Relaxed surfaces of MgZr2O5 (Cmcm)

Miller indices refer to the conventional cell with roughly a = 4.0 Å, b = 10.4 Å, c = 10.4 Å. A slab's termination, or an adsorbate's site, needn't be the most stable one. Unless it was free, the lattice is the bulk crystal's, which may come from another functional.

A (110) slab (6 Mg, 30 O and 12 Zr atoms), relaxed in r2SCAN:
48
Lattice="5.5554 0 0 0 10.4574 0 0 0 24.6879" pbc="T T F"
O 2.339 2.614 7.455
O 1.292 5.893 7.592
O 1.292 9.793 7.592
Mg 2.313 7.843 8.1
Zr 2.699 0.76 8.172
Zr 2.699 4.469 8.172
O 3.719 6.41 8.268
O 3.719 9.276 8.268
O 4.532 1.169 8.917
O 4.532 4.059 8.917
Zr 5.462 5.927 9.042
Zr 5.462 9.759 9.042
O 0.792 7.843 9.517
Mg 0.125 2.614 9.598
O 1.531 0.933 9.785
O 1.531 4.296 9.785
O 5.32 5.875 11.172
O 5.32 9.811 11.172
O 0.386 2.614 11.624
Mg 0.948 7.843 11.57
Zr 1.359 0.72 11.891
Zr 1.359 4.509 11.891
O 2.277 6.407 12.046
O 2.277 9.279 12.046
O 3.144 1.178 12.642
O 3.144 4.05 12.642
Zr 4.062 5.948 12.797
Zr 4.062 9.738 12.797
Mg 4.473 2.614 13.118
O 5.035 7.843 13.064
O 0.101 0.646 13.516
O 0.101 4.583 13.516
O 3.889 6.161 14.903
O 3.889 9.525 14.903
Mg 5.296 7.843 15.09
O 4.629 2.614 15.171
Zr 5.514 0.699 15.646
Zr 5.514 4.53 15.646
O 0.889 6.398 15.77
O 0.889 9.288 15.77
O 1.702 1.181 16.42
O 1.702 4.047 16.42
Zr 2.722 5.988 16.516
Zr 2.722 9.698 16.516
Mg 3.108 2.614 16.588
O 4.129 0.665 17.096
O 4.129 4.564 17.096
O 3.082 7.843 17.233

A (100) slab (12 Mg, 60 O and 24 Zr atoms), relaxed in r2SCAN:
96
Lattice="10.3751 0 0 0 10.4574 0 0 0 24.9386" pbc="T T F"
O 0.447 1.179 7.388
O 8.122 2.614 7.38
O 0.447 4.049 7.388
O 9.928 6.408 7.388
O 2.253 7.843 7.38
O 9.928 9.278 7.388
O 2.996 0.739 7.536
O 2.996 4.489 7.536
O 7.379 5.968 7.536
O 7.379 9.718 7.536
Zr 8.884 0.709 7.578
Zr 8.884 4.52 7.578
Zr 1.491 5.938 7.578
Zr 1.491 9.748 7.578
Mg 1.821 2.614 7.697
Mg 8.554 7.843 7.697
Zr 3.767 0.722 9.398
O 5.706 1.19 9.416
O 5.706 4.039 9.416
Zr 3.767 4.506 9.398
Zr 6.609 5.951 9.398
O 4.669 6.418 9.416
O 4.669 9.268 9.416
Zr 6.609 9.735 9.398
O 8.404 0.792 9.506
Mg 7.101 2.614 9.533
O 8.404 4.437 9.506
O 1.971 6.02 9.506
Mg 3.274 7.843 9.533
O 1.971 9.666 9.506
O 2.764 2.614 9.554
O 7.611 7.843 9.554
O 3.171 0.672 11.438
O 3.171 4.557 11.438
O 7.204 5.901 11.438
O 7.204 9.785 11.438
Zr 8.956 0.72 11.533
O 0.508 1.188 11.5
Mg 1.921 2.614 11.466
O 7.971 2.614 11.524
O 0.508 4.041 11.5
Zr 8.956 4.508 11.533
Zr 1.419 5.949 11.533
O 9.867 6.417 11.5
O 2.405 7.843 11.524
Mg 8.454 7.843 11.466
O 9.867 9.269 11.5
Zr 1.419 9.737 11.533
Zr 3.769 0.72 13.406
O 5.696 1.188 13.439
O 2.783 2.614 13.415
O 5.696 4.041 13.439
Zr 3.769 4.508 13.406
Zr 6.606 5.949 13.406
O 4.679 6.417 13.439
O 7.592 7.843 13.415
O 4.679 9.269 13.439
Zr 6.606 9.737 13.406
O 8.358 0.672 13.501
Mg 7.109 2.614 13.472
O 8.358 4.557 13.501
O 2.017 5.901 13.501
Mg 3.266 7.843 13.472
O 2.017 9.785 13.501
O 3.217 0.792 15.433
Mg 1.913 2.614 15.406
O 7.951 2.614 15.385
O 3.217 4.437 15.433
O 7.158 6.02 15.433
O 2.424 7.843 15.385
Mg 8.462 7.843 15.406
O 7.158 9.666 15.433
Zr 8.954 0.722 15.54
O 0.518 1.19 15.522
O 0.518 4.039 15.522
Zr 8.954 4.506 15.54
Zr 1.421 5.951 15.54
O 9.857 6.418 15.522
O 9.857 9.268 15.522
Zr 1.421 9.735 15.54
Mg 7.009 2.614 17.242
Mg 3.366 7.843 17.242
Zr 3.697 0.709 17.36
O 8.183 0.739 17.403
Zr 3.697 4.52 17.36
O 8.183 4.489 17.403
Zr 6.678 5.938 17.36
O 2.192 5.968 17.403
O 2.192 9.718 17.403
Zr 6.678 9.748 17.36
O 5.634 1.179 17.55
O 2.935 2.614 17.558
O 5.634 4.049 17.55
O 4.741 6.408 17.55
O 7.44 7.843 17.558
O 4.741 9.278 17.55

A (023) slab (8 Mg, 40 O and 16 Zr atoms), relaxed in r2SCAN:
64
Lattice="3.9755 0 0 1.9877 18.7498 0 0 0 26.2171" pbc="T T F"
O 3.975 2.977 7.475
O 1.988 9.022 8.046
O 1.988 0.558 8.249
O 3.975 6.285 8.165
O 1.988 13.06 8.304
Mg 1.988 7.056 8.42
Zr 3.975 1.275 8.496
Zr 3.975 4.417 8.842
Zr 1.988 10.702 8.794
O 3.975 11.311 8.945
Zr 3.975 13.514 8.867
O 3.975 15.436 9.343
Mg 3.975 17.532 9.264
O 1.988 4.734 9.399
O 1.988 18.022 9.627
O 3.975 2.445 10.025
O 1.988 7.298 10.423
O 1.988 10.544 10.828
O 3.975 13.245 10.829
O 3.975 4.919 11.205
Mg 3.975 11.245 11.346
Zr 1.988 5.435 11.421
O 3.975 17.345 11.393
Zr 3.975 15.157 11.587
Zr 1.988 17.89 11.694
O 1.988 15.61 11.81
Mg 3.975 2.906 11.946
Zr 1.988 8.594 11.882
O 3.975 9.18 12.168
O 3.975 0.971 12.44
O 1.988 3.599 12.591
O 1.988 6.81 12.943
O 3.975 11.666 13.274
O 3.975 14.877 13.626
O 1.988 17.505 13.777
O 1.988 9.296 14.049
Zr 3.975 9.882 14.335
Mg 1.988 15.57 14.271
O 3.975 2.866 14.407
Zr 3.975 0.585 14.523
Zr 1.988 3.318 14.63
O 1.988 1.13 14.824
Zr 3.975 13.041 14.796
Mg 1.988 7.231 14.871
O 1.988 13.557 15.012
O 1.988 5.231 15.388
O 3.975 7.932 15.389
O 3.975 11.177 15.794
O 1.988 16.031 16.192
O 3.975 0.453 16.591
O 3.975 13.742 16.818
O 1.988 3.04 16.874
Mg 1.988 0.944 16.953
O 1.988 7.165 17.272
Zr 1.988 4.961 17.35
Zr 3.975 7.773 17.423
Zr 1.988 14.059 17.375
Zr 1.988 17.201 17.721
Mg 3.975 11.42 17.797
O 3.975 5.415 17.913
O 3.975 17.918 17.968
O 1.988 12.191 18.053
O 3.975 9.454 18.171
O 1.988 15.499 18.742

A (001) slab (2 Mg, 10 O and 4 Zr atoms), relaxed in r2SCAN with the first 6 atoms held:
16
Lattice="3.9755 0 0 1.9877 5.1876 0 0 0 24.0329" pbc="T T F"
O 3.975 3.163 10.836
Zr 1.988 3.767 10.837
O 3.975 0.504 11.304
Mg 3.975 1.92 12.729
O 1.988 2.791 12.729
O 3.975 0.504 14.153
O 3.975 2.531 7.615
Mg 1.988 3.093 7.738
O 1.988 4.675 8.867
Zr 3.975 1.418 9.356
O 1.988 1.986 9.444
O 3.975 3.154 14.615
Zr 1.988 3.715 14.702
Zr 3.975 1.34 15.951
O 1.988 1.948 16.058
O 1.988 4.699 16.512
